Relaxed structures from a DFT study of these cases:
- trichloro(cyclopentadienyl)hafnium adsorbed on a full inhibitor layer of bis(dimethylamino)dimethylsilane (bound by SiMe2(NMe2)2 → SiC6H17N2* + ½ H2; 1.9 per nm²) on bare Ru(0001)
- the reaction HfCpCl3 → Hf(C5H5)Cl2* + Cl* (HfCpCl3 = trichloro(cyclopentadienyl)hafnium) at a full inhibitor layer of bis(dimethylamino)dimethylsilane (bound by SiMe2(NMe2)2 → SiC6H17N2* + ½ H2; 1.9 per nm²) on bare Ru(0001)
- the reaction HfCpCl3 → C5H4Cl3Hf* + H* (by C-H scission; HfCpCl3 = trichloro(cyclopentadienyl)hafnium) at a full inhibitor layer of bis(dimethylamino)dimethylsilane (bound by SiMe2(NMe2)2 → SiC6H17N2* + ½ H2; 1.9 per nm²) on bare Ru(0001)
- the reaction [C6H17N2Si]* + HfCpCl3 → Cl* + [C6H17N2Si]Hf(C5H5)Cl2* (HfCpCl3 = trichloro(cyclopentadienyl)hafnium) at a full inhibitor layer of bis(dimethylamino)dimethylsilane (bound by SiMe2(NMe2)2 → SiC6H17N2* + ½ H2; 1.9 per nm²) on bare Ru(0001)
- trichloro(cyclopentadienyl)hafnium adsorbed on a full inhibitor layer of bis(dimethylamino)dimethylsilane (bound by SiMe2(NMe2)2 → SiC6H17N2* + ½ H2; 1.9 per nm²), less one molecule per cell, on bare Ru(0001)
- the reaction HfCpCl3 → Hf(C5H5)Cl2* + Cl* (HfCpCl3 = trichloro(cyclopentadienyl)hafnium) at a full inhibitor layer of bis(dimethylamino)dimethylsilane (bound by SiMe2(NMe2)2 → SiC6H17N2* + ½ H2; 1.9 per nm²), less one molecule per cell, on bare Ru(0001)

They can include metastable forms and reference structures, such as a clean host or a free molecule. Learned potentials proposed many of the starting structures, and made any amorphous part.

A slab (C23Cl3H56HfN6Ru100Si3), relaxed in r2SCAN+rVV10 with the first 50 atoms held:
192
Lattice="13.485 0 0 -6.7425 11.6784 0 0 0 30" pbc="T T F"
Ru 0 1.557 6
Ru 2.697 1.557 6
Ru 5.394 1.557 6
Ru 8.091 1.557 6
Ru 10.788 1.557 6
Ru -1.349 3.893 6
Ru 1.348 3.893 6
Ru 4.045 3.893 6
Ru 6.742 3.893 6
Ru 9.439 3.893 6
Ru -2.697 6.229 6
Ru 0 6.229 6
Ru 2.697 6.229 6
Ru 5.394 6.229 6
Ru 8.091 6.229 6
Ru -4.046 8.564 6
Ru -1.349 8.564 6
Ru 1.348 8.564 6
Ru 4.045 8.564 6
Ru 6.742 8.564 6
Ru -5.394 10.9 6
Ru -2.697 10.9 6
Ru 0 10.9 6
Ru 2.697 10.9 6
Ru 5.394 10.9 6
Ru 1.348 0.779 8.126
Ru 4.045 0.779 8.126
Ru 6.742 0.779 8.126
Ru 9.439 0.779 8.126
Ru 12.136 0.779 8.126
Ru 0 3.114 8.126
Ru 2.697 3.114 8.126
Ru 5.394 3.114 8.126
Ru 8.091 3.114 8.126
Ru 10.788 3.114 8.126
Ru -1.349 5.45 8.126
Ru 1.348 5.45 8.126
Ru 4.045 5.45 8.126
Ru 6.742 5.45 8.126
Ru 9.439 5.45 8.126
Ru -2.697 7.786 8.126
Ru 0 7.786 8.126
Ru 2.697 7.786 8.126
Ru 5.394 7.786 8.126
Ru 8.091 7.786 8.126
Ru -4.046 10.121 8.126
Ru -1.349 10.121 8.126
Ru 1.348 10.121 8.126
Ru 4.045 10.121 8.126
Ru 6.742 10.121 8.126
Ru 8.085 1.561 10.25
Ru 10.789 1.579 10.243
Ru -1.355 3.887 10.242
Ru 4.062 3.888 10.249
Ru 9.439 3.895 10.231
Ru -2.706 6.217 10.244
Ru 0.005 6.234 10.228
Ru 2.706 6.231 10.229
Ru 8.091 6.224 10.249
Ru -4.056 8.565 10.245
Ru 4.032 8.567 10.248
Ru 6.744 8.571 10.246
Ru -5.387 10.891 10.241
Ru -2.71 10.887 10.232
Ru -0.004 10.903 10.232
Ru -0.001 1.553 10.254
Ru 2.7 1.551 10.258
Ru 5.393 1.566 10.286
Ru 1.36 3.887 10.25
Ru 6.732 3.894 10.271
Ru 5.397 6.22 10.254
Ru -1.335 8.559 10.253
Ru 1.349 8.571 10.282
Ru 2.708 10.89 10.276
Ru 5.401 10.908 10.264
Ru 4.025 0.736 12.296
Ru 1.352 0.798 12.279
Ru 6.749 0.796 12.281
Ru 9.464 0.825 12.292
Ru 12.138 0.811 12.315
Ru 0.039 3.084 12.278
Ru 2.675 3.102 12.279
Ru 8.094 3.104 12.278
Ru -1.364 5.442 12.287
Ru 9.466 5.437 12.272
Ru 1.348 5.455 12.295
Ru 4.037 5.488 12.327
Ru -2.727 7.757 12.271
Ru 2.689 7.787 12.341
Ru 5.396 7.79 12.263
Ru 8.104 7.801 12.275
Ru -1.378 10.116 12.288
Ru 6.79 10.114 12.295
Ru 5.385 3.101 12.399
Ru 10.795 3.098 12.389
Ru 6.78 5.471 12.363
Ru -0.004 7.765 12.361
Ru -4.006 10.102 12.369
Ru 4.082 10.091 12.365
Ru 1.328 10.168 12.369
C 10.896 1.818 14.138
C -2.808 10.591 14.133
H 11.768 1.078 14.243
Cl -0.072 6.101 14.197
H -1.726 10.22 14.23
H 9.982 1.182 14.324
H 4.012 0.003 14.372
H 7.047 10.284 14.421
C 3.985 5.743 14.456
H 1.374 0.028 14.563
H 3.034 3.39 14.562
N 6.878 5.559 14.615
H -3.567 7.546 14.629
H 7.77 7.481 14.642
Cl 0.976 11.089 14.632
H 0.252 2.436 14.737
N 5.151 3.103 14.7
H 8.968 5.452 14.731
H 4.075 6.801 14.713
Hf 2.192 8.958 14.741
H 8.173 3.878 14.787
H 3.011 5.422 14.82
H 6.014 7.505 14.84
Cl 4.38 9.997 14.846
H 3.55 1.727 14.851
H -2.412 4.99 14.929
H 5.745 1.128 15.091
H 7.074 2.28 15.09
C 3.762 2.766 15.099
C 8.097 4.915 15.122
C 6.921 6.957 15.102
Si 5.351 4.815 15.182
C -5.917 10.963 15.159
C 6.035 2.138 15.383
H -2.138 7.615 15.641
C -3.187 7.913 15.592
Si -3.414 9.758 15.708
H 6.776 11.483 15.71
C 0.34 2.517 15.831
Si 11.093 2.674 15.838
C -2.328 4.537 15.917
N -5.044 10.251 16.035
H 1.189 1.887 16.129
H 0.602 3.564 16.068
H 1.695 6.127 16.099
H 3.604 2.907 16.178
H 8.131 4.949 16.219
H 7.063 6.984 16.191
H 10.044 0.154 16.333
H -1.362 4.843 16.329
H -0.325 7.883 16.294
C 1.775 7.145 16.437
H -3.723 7.376 16.38
N -0.873 2.073 16.489
H 5.944 2.218 16.474
H 10.389 4.977 16.549
C 0.703 8.066 16.556
H 3.866 0.573 16.754
N 9.81 2.165 16.887
H 3.937 7.357 16.916
C 2.947 7.785 16.89
H 6.923 9.142 17.017
C 9.602 0.754 17.126
C 5.445 4.833 17.067
C 1.216 9.259 17.109
N -2.476 10.222 17.104
H 8.53 0.522 17.173
C 7.794 9.772 17.243
C 2.601 9.092 17.305
H 0.644 10.154 17.295
H 5.584 5.852 17.435
H 6.259 4.231 17.479
H 4.511 4.472 17.506
C -2.583 11.589 17.569
H 3.289 9.836 17.674
H -4.996 9.18 17.842
C -0.714 2.138 17.931
H 9.416 3.999 17.859
H -2.07 8.297 17.857
H -6.043 10.607 17.862
H 5.119 0.269 17.966
H 8.15 2.771 18.018
C 9.237 2.933 17.971
H 10.047 0.436 18.084
H 0.133 1.512 18.24
C -2.156 9.326 18.198
H -0.51 3.161 18.295
H 3.409 0.019 18.37
H 11.878 1.77 18.436
H -1.201 9.601 18.661
H 9.646 2.628 18.947
H -2.918 9.36 18.996

A slab (C23Cl3H56HfN6Ru100Si3), relaxed in r2SCAN+rVV10 with the first 50 atoms held:
192
Lattice="13.485 0 0 -6.7425 11.6784 0 0 0 30" pbc="T T F"
Ru 0 1.557 6
Ru 2.697 1.557 6
Ru 5.394 1.557 6
Ru 8.091 1.557 6
Ru 10.788 1.557 6
Ru -1.349 3.893 6
Ru 1.348 3.893 6
Ru 4.045 3.893 6
Ru 6.742 3.893 6
Ru 9.439 3.893 6
Ru -2.697 6.229 6
Ru 0 6.229 6
Ru 2.697 6.229 6
Ru 5.394 6.229 6
Ru 8.091 6.229 6
Ru -4.046 8.564 6
Ru -1.349 8.564 6
Ru 1.348 8.564 6
Ru 4.045 8.564 6
Ru 6.742 8.564 6
Ru -5.394 10.9 6
Ru -2.697 10.9 6
Ru 0 10.9 6
Ru 2.697 10.9 6
Ru 5.394 10.9 6
Ru 1.348 0.779 8.126
Ru 4.045 0.779 8.126
Ru 6.742 0.779 8.126
Ru 9.439 0.779 8.126
Ru 12.136 0.779 8.126
Ru 0 3.114 8.126
Ru 2.697 3.114 8.126
Ru 5.394 3.114 8.126
Ru 8.091 3.114 8.126
Ru 10.788 3.114 8.126
Ru -1.349 5.45 8.126
Ru 1.348 5.45 8.126
Ru 4.045 5.45 8.126
Ru 6.742 5.45 8.126
Ru 9.439 5.45 8.126
Ru -2.697 7.786 8.126
Ru 0 7.786 8.126
Ru 2.697 7.786 8.126
Ru 5.394 7.786 8.126
Ru 8.091 7.786 8.126
Ru -4.046 10.121 8.126
Ru -1.349 10.121 8.126
Ru 1.348 10.121 8.126
Ru 4.045 10.121 8.126
Ru 6.742 10.121 8.126
Ru 8.085 1.562 10.25
Ru -1.359 3.887 10.244
Ru 1.359 3.88 10.241
Ru 9.446 3.898 10.241
Ru 0.003 6.249 10.241
Ru 2.715 6.235 10.218
Ru 5.403 6.217 10.249
Ru -4.054 8.566 10.248
Ru -1.337 8.562 10.244
Ru 4.034 8.574 10.244
Ru 6.746 8.57 10.247
Ru -5.385 10.892 10.246
Ru -2.717 10.886 10.237
Ru -0.015 10.902 10.233
Ru -0.004 1.548 10.255
Ru 2.695 1.55 10.255
Ru 5.392 1.568 10.287
Ru 10.795 1.584 10.254
Ru 4.062 3.893 10.251
Ru 6.735 3.893 10.269
Ru -2.697 6.222 10.258
Ru 8.096 6.224 10.252
Ru 1.349 8.565 10.266
Ru 2.716 10.892 10.264
Ru 5.396 10.908 10.274
Ru 4.025 0.742 12.296
Ru 1.358 0.793 12.278
Ru 6.741 0.795 12.285
Ru 9.466 0.82 12.288
Ru 12.131 0.809 12.323
Ru 0.038 3.117 12.291
Ru 2.703 3.089 12.275
Ru 8.099 3.102 12.279
Ru 9.476 5.446 12.283
Ru -1.335 5.471 12.312
Ru 1.35 5.465 12.267
Ru 4.051 5.51 12.317
Ru -2.687 7.746 12.289
Ru -0.023 7.808 12.333
Ru 2.656 7.767 12.317
Ru 5.398 7.791 12.257
Ru 8.114 7.799 12.277
Ru -1.385 10.1 12.305
Ru 6.779 10.11 12.304
Ru 1.318 10.179 12.339
Ru 5.388 3.113 12.397
Ru 10.779 3.088 12.405
Ru 6.787 5.469 12.359
Ru -4.011 10.105 12.375
Ru 4.067 10.079 12.375
C 10.948 1.855 14.2
Cl 0.135 4.663 14.202
C -2.903 10.595 14.185
H 11.836 1.132 14.271
H 6.884 10.117 14.319
H -1.84 10.201 14.298
H 3.933 0.008 14.407
H 10.057 1.19 14.364
C 4.011 5.841 14.439
H 3 3.501 14.47
H -5.607 11.627 14.452
N 6.895 5.569 14.604
H 7.831 7.469 14.617
Hf 1.899 8.863 14.633
Cl 0.997 11.201 14.56
N 5.102 3.164 14.699
H 8.986 5.433 14.712
H 4.087 6.892 14.736
H 3.471 1.821 14.791
H 8.166 3.87 14.8
H 3.036 5.501 14.774
H -3.423 7.54 14.814
H 6.067 7.534 14.793
Cl 4.164 9.792 14.94
C 3.691 2.858 15.038
C -6.134 10.866 15.043
H 5.652 1.18 15.132
C 8.106 4.914 15.114
H -2.399 4.997 15.12
C 6.96 6.972 15.072
H 0.35 2.055 15.16
H 6.993 2.318 15.183
Si 5.346 4.874 15.174
H -0.589 7.11 15.331
C 5.94 2.189 15.429
H 6.5 11.342 15.539
C -3.301 7.982 15.812
Si -3.595 9.82 15.766
Si 11.062 2.635 15.95
H 1.714 5.928 15.928
C 0.208 7.553 15.909
N -5.27 10.234 15.977
H 3.481 3.015 16.107
C -2.335 4.504 16.092
C 0.316 2.123 16.25
H 8.148 4.972 16.209
C 1.45 6.934 16.195
H 7.088 7.012 16.162
H -2.298 7.737 16.155
H 9.965 0.108 16.343
H -0.569 9.575 16.44
H 5.802 2.285 16.514
H 0.724 3.109 16.536
H -1.374 4.783 16.533
H -4.005 7.484 16.484
C 0.221 8.839 16.497
H 3.455 0.724 16.674
H 0.991 1.358 16.66
H 10.375 4.929 16.728
N -1.031 1.921 16.752
N 9.676 2.126 16.872
C 2.234 7.841 16.94
H 6.725 9.115 16.995
H 8.405 0.469 17.099
C 9.476 0.71 17.106
C 5.411 4.92 17.057
C 1.477 9.021 17.125
C 7.546 9.817 17.198
N -2.779 10.432 17.182
H 3.241 7.671 17.291
H 5.401 5.96 17.396
C 3.747 0.138 17.545
H 4.527 4.443 17.488
H 6.29 4.44 17.493
H 1.81 9.913 17.633
H 7.112 10.679 17.722
H 9.18 3.95 17.817
H 7.917 2.712 17.856
C 9.002 2.882 17.905
H -5.234 9.329 17.873
H 4.66 0.584 17.963
H 9.877 0.399 18.087
H -2.266 8.599 18.087
C -1.025 2.019 18.203
H 2.95 0.249 18.299
C -2.412 9.646 18.343
H -0.329 1.282 18.623
H 11.472 1.82 18.614
H -0.697 3.011 18.56
H -1.473 10.012 18.779
H 9.326 2.575 18.913
H -3.178 9.704 19.134

A slab (C18H51N6Ru100Si3), relaxed in r2SCAN+rVV10 with the first 50 atoms held:
178
Lattice="13.485 0 0 -6.7425 11.6784 0 0 0 25" pbc="T T F"
Ru 0 1.557 6
Ru 2.697 1.557 6
Ru 5.394 1.557 6
Ru 8.091 1.557 6
Ru 10.788 1.557 6
Ru -1.349 3.893 6
Ru 1.348 3.893 6
Ru 4.045 3.893 6
Ru 6.742 3.893 6
Ru 9.439 3.893 6
Ru -2.697 6.229 6
Ru 0 6.229 6
Ru 2.697 6.229 6
Ru 5.394 6.229 6
Ru 8.091 6.229 6
Ru -4.046 8.564 6
Ru -1.349 8.564 6
Ru 1.348 8.564 6
Ru 4.045 8.564 6
Ru 6.742 8.564 6
Ru -5.394 10.9 6
Ru -2.697 10.9 6
Ru 0 10.9 6
Ru 2.697 10.9 6
Ru 5.394 10.9 6
Ru 1.348 0.779 8.126
Ru 4.045 0.779 8.126
Ru 6.742 0.779 8.126
Ru 9.439 0.779 8.126
Ru 12.136 0.779 8.126
Ru 0 3.114 8.126
Ru 2.697 3.114 8.126
Ru 5.394 3.114 8.126
Ru 8.091 3.114 8.126
Ru 10.788 3.114 8.126
Ru -1.349 5.45 8.126
Ru 1.348 5.45 8.126
Ru 4.045 5.45 8.126
Ru 6.742 5.45 8.126
Ru 9.439 5.45 8.126
Ru -2.697 7.786 8.126
Ru 0 7.786 8.126
Ru 2.697 7.786 8.126
Ru 5.394 7.786 8.126
Ru 8.091 7.786 8.126
Ru -4.046 10.121 8.126
Ru -1.349 10.121 8.126
Ru 1.348 10.121 8.126
Ru 4.045 10.121 8.126
Ru 6.742 10.121 8.126
Ru 0 1.553 10.247
Ru 10.79 1.573 10.225
Ru -1.353 3.889 10.244
Ru 4.056 3.895 10.25
Ru 9.44 3.888 10.244
Ru -2.698 6.22 10.25
Ru 2.703 6.225 10.248
Ru -4.049 8.563 10.246
Ru -1.343 8.56 10.249
Ru 4.043 8.57 10.249
Ru 6.744 8.568 10.248
Ru -5.387 10.893 10.237
Ru -2.708 10.888 10.229
Ru 2.698 1.552 10.258
Ru 5.391 1.561 10.278
Ru 8.086 1.559 10.264
Ru 1.35 3.894 10.25
Ru 6.732 3.893 10.275
Ru -0.001 6.229 10.26
Ru 5.395 6.22 10.25
Ru 8.088 6.224 10.253
Ru 1.349 8.569 10.259
Ru 0.004 10.898 10.253
Ru 2.698 10.906 10.263
Ru 5.395 10.902 10.253
Ru 4.031 0.736 12.305
Ru 1.334 0.798 12.28
Ru 6.778 0.774 12.297
Ru 9.437 0.793 12.343
Ru 12.145 0.782 12.318
Ru 0.043 3.127 12.293
Ru 2.663 3.104 12.283
Ru 8.088 3.107 12.292
Ru -1.346 5.441 12.305
Ru 9.467 5.442 12.283
Ru 1.315 5.46 12.293
Ru 4.007 5.494 12.329
Ru -2.686 7.734 12.293
Ru 0.013 7.775 12.296
Ru 2.668 7.808 12.301
Ru 5.392 7.83 12.269
Ru 8.118 7.806 12.275
Ru -1.343 10.107 12.32
Ru 1.359 10.125 12.309
Ru 4.041 10.087 12.295
Ru 6.757 10.115 12.304
Ru 5.377 3.104 12.398
Ru 10.797 3.106 12.382
Ru 6.76 5.477 12.366
Ru -4.022 10.095 12.362
C 10.91 1.707 14.017
C -2.813 10.666 14.036
H 11.78 0.938 14.164
H 9.976 1.079 14.233
H -1.705 10.324 14.181
H 3.996 0.093 14.267
C 3.793 5.811 14.453
H 2.971 3.32 14.551
N 6.75 5.674 14.611
H 6.905 10.089 14.611
H -5.553 11.539 14.612
N 5.106 3.173 14.693
H 3.821 6.871 14.735
H 5.844 7.619 14.65
H 7.623 7.607 14.666
H 2.841 5.423 14.832
H 8.828 5.675 14.761
H -3.365 7.581 14.824
H 3.592 1.708 14.942
H 0.365 2.472 14.9
H 8.122 4.069 14.936
C 6.724 7.091 15.036
H 5.829 1.232 15.078
H 7.076 2.469 15.086
C 3.739 2.771 15.117
H -1.221 4.648 15.116
Si 5.215 4.911 15.159
C 7.985 5.119 15.189
C -6.002 10.789 15.272
C 6.048 2.262 15.379
H 10.574 5.019 15.356
H -1.782 7.931 15.49
Si 11.121 2.572 15.699
C -2.093 4.414 15.738
C -2.852 8.089 15.651
Si -3.338 9.89 15.687
H 6.742 11.303 15.898
H 9.76 0.133 16.027
C 0.35 2.365 15.994
H 6.729 7.162 16.132
N -5.006 10.123 16.063
H 3.573 2.964 16.185
H 1.145 1.653 16.254
H 8.005 5.247 16.279
H 0.62 3.342 16.431
H 8.173 0.724 16.526
N -0.938 1.879 16.452
H 5.95 2.336 16.47
N 9.72 2.162 16.62
H -3.13 7.582 16.58
C 9.249 0.793 16.731
H -0.721 9.502 16.659
H -1.857 4.738 16.76
C 5.288 4.954 17.044
N -2.476 10.61 17.008
H -0.444 11.185 17.118
H 7.097 8.973 17.176
C -5.51 9.613 17.325
C -1.088 10.31 17.292
H 5.261 5.991 17.386
H 2.758 0.303 17.479
H 4.416 4.465 17.483
H 6.178 4.488 17.473
H 4.402 0.952 17.623
H 8.096 3.015 17.65
H 9.55 4.022 17.578
H 9.417 0.392 17.743
C 9.194 2.997 17.678
C 3.78 0.057 17.771
H -4.745 9.027 17.838
C -0.937 1.673 17.888
H -5.813 10.428 17.997
H -0.162 0.944 18.161
H 11.588 1.282 18.224
H -0.95 10.009 18.34
H -0.723 2.596 18.456
H 9.485 2.631 18.675
H -2.959 11.517 18.849

A slab (C23Cl3H56HfN6Ru100Si3), relaxed in r2SCAN+rVV10 with the first 50 atoms held:
192
Lattice="13.485 0 0 -6.7425 11.6784 0 0 0 30" pbc="T T F"
Ru 0 1.557 6
Ru 2.697 1.557 6
Ru 5.394 1.557 6
Ru 8.091 1.557 6
Ru 10.788 1.557 6
Ru -1.349 3.893 6
Ru 1.348 3.893 6
Ru 4.045 3.893 6
Ru 6.742 3.893 6
Ru 9.439 3.893 6
Ru -2.697 6.229 6
Ru 0 6.229 6
Ru 2.697 6.229 6
Ru 5.394 6.229 6
Ru 8.091 6.229 6
Ru -4.046 8.564 6
Ru -1.349 8.564 6
Ru 1.348 8.564 6
Ru 4.045 8.564 6
Ru 6.742 8.564 6
Ru -5.394 10.9 6
Ru -2.697 10.9 6
Ru 0 10.9 6
Ru 2.697 10.9 6
Ru 5.394 10.9 6
Ru 1.348 0.779 8.126
Ru 4.045 0.779 8.126
Ru 6.742 0.779 8.126
Ru 9.439 0.779 8.126
Ru 12.136 0.779 8.126
Ru 0 3.114 8.126
Ru 2.697 3.114 8.126
Ru 5.394 3.114 8.126
Ru 8.091 3.114 8.126
Ru 10.788 3.114 8.126
Ru -1.349 5.45 8.126
Ru 1.348 5.45 8.126
Ru 4.045 5.45 8.126
Ru 6.742 5.45 8.126
Ru 9.439 5.45 8.126
Ru -2.697 7.786 8.126
Ru 0 7.786 8.126
Ru 2.697 7.786 8.126
Ru 5.394 7.786 8.126
Ru 8.091 7.786 8.126
Ru -4.046 10.121 8.126
Ru -1.349 10.121 8.126
Ru 1.348 10.121 8.126
Ru 4.045 10.121 8.126
Ru 6.742 10.121 8.126
Ru 5.396 1.553 10.242
Ru 8.091 1.555 10.234
Ru 10.798 1.551 10.247
Ru 9.446 3.895 10.245
Ru -2.699 6.229 10.234
Ru 2.701 6.215 10.246
Ru 5.402 6.221 10.239
Ru 1.338 8.566 10.228
Ru -5.402 10.911 10.243
Ru -2.702 10.904 10.247
Ru -0.009 10.899 10.25
Ru 2.711 10.896 10.247
Ru -0.013 1.561 10.278
Ru 2.689 1.559 10.251
Ru -1.336 3.882 10.256
Ru 1.345 3.887 10.252
Ru 4.072 3.896 10.253
Ru 6.74 3.9 10.259
Ru -0.015 6.239 10.264
Ru 8.092 6.228 10.264
Ru -4.042 8.552 10.254
Ru -1.353 8.554 10.26
Ru 4.053 8.575 10.266
Ru 6.743 8.577 10.253
Ru 5.394 10.906 10.265
Ru 1.36 0.763 12.289
Ru 4.022 0.79 12.276
Ru 6.752 0.763 12.256
Ru 9.416 0.813 12.27
Ru 2.73 3.1 12.272
Ru 8.117 3.106 12.258
Ru 10.77 3.166 12.324
Ru 4.031 5.42 12.314
Ru -1.355 5.49 12.274
Ru 1.324 5.458 12.257
Ru 9.437 5.477 12.284
Ru -0.008 7.755 12.322
Ru 2.672 7.753 12.275
Ru 5.438 7.773 12.289
Ru 8.087 7.792 12.286
Ru -4.064 10.118 12.311
Ru -1.383 10.136 12.306
Ru 1.334 10.148 12.297
Ru 6.757 10.121 12.308
Ru 12.098 0.787 12.394
Ru 5.447 3.039 12.368
Ru 0.051 3.114 12.385
Ru 6.756 5.466 12.38
Ru -2.718 7.839 12.41
Ru 3.992 10.083 12.455
H 5.409 9.371 13.355
C 2.721 9.437 14.036
C -2.773 9.268 14.104
H -1.86 9.948 14.234
H -3.625 10.034 14.198
C 10.674 3.55 14.427
H 3.145 3.955 14.416
C 3.719 4.898 14.37
C 2.577 8.026 14.48
C 1.457 10.062 14.52
H 9.727 1.071 14.561
N 5.68 2.813 14.647
H 7.803 2.773 14.574
H 5.256 7.218 14.566
H 3.394 7.334 14.612
N 11.853 0.909 14.688
N 0.152 3.174 14.72
H 10.714 4.604 14.708
H 1.196 4.988 14.672
N 6.625 5.594 14.66
H 1.3 11.113 14.704
H 4.902 0.879 14.78
H 7.027 1.22 14.841
H 1.593 1.605 14.758
H -0.555 5.165 14.775
H 6.964 7.668 14.763
H 0.297 0.104 14.95
H 3.68 2.14 14.885
H 9.75 3.159 14.861
H -2.127 6.42 14.942
H 3.128 5.602 14.961
H 8.606 6.184 15.006
C 1.228 7.804 14.955
C 0.558 9.033 14.992
H -5.422 9.828 14.983
H 3.633 11.159 14.995
C 6.977 2.285 15.095
H 8.358 4.44 15.056
C 0.29 4.579 15.129
C 6.198 6.952 15.06
H 5.722 10.632 15.076
C 10.496 0.548 15.153
C 4.684 1.872 15.192
Si -1.465 2.609 15.192
Si 5.31 4.485 15.158
C 7.927 5.39 15.328
H 0.843 6.879 15.343
C 6.035 11.641 15.334
C 1.223 2.407 15.403
H -0.395 9.22 15.473
H 2.05 3.079 15.625
Si -2.906 8.499 15.838
C -2.154 6.807 15.964
C -5.432 9.563 16.044
H 6.057 7.025 16.145
H 10.348 0.784 16.213
H 7.108 2.388 16.182
H 0.377 4.684 16.221
H -2.821 11.246 16.157
H 4.746 1.821 16.286
H -1.131 6.845 16.341
N -4.58 8.42 16.3
H 7.023 9.315 16.305
H 12.765 0.06 16.427
H 0.885 1.989 16.356
H 7.823 5.453 16.419
H -2.719 6.11 16.587
Hf 2.398 9.175 16.582
H -5.158 10.452 16.637
C 5.23 4.514 17.036
N -2.02 9.488 16.971
C -1.556 2.696 17.076
C -2.356 10.893 17.079
Cl 4.658 9.165 17.209
H -1.457 11.495 17.265
H 10.887 2.621 17.397
H -1.2 3.673 17.413
H 4.403 3.886 17.378
H 5.016 5.523 17.397
H 6.137 4.168 17.538
H -0.993 1.937 17.624
C 8.667 7.924 17.65
Cl 1.513 11.099 17.632
H 7.631 7.58 17.75
H 9.325 7.086 17.888
H -3.06 11.087 17.904
Cl 1.715 7.455 18.037
H -1.309 7.915 18.185
C -1.563 8.971 18.252
H -4.66 8.702 18.413
H -0.667 9.506 18.583
H -2.326 9.09 19.036
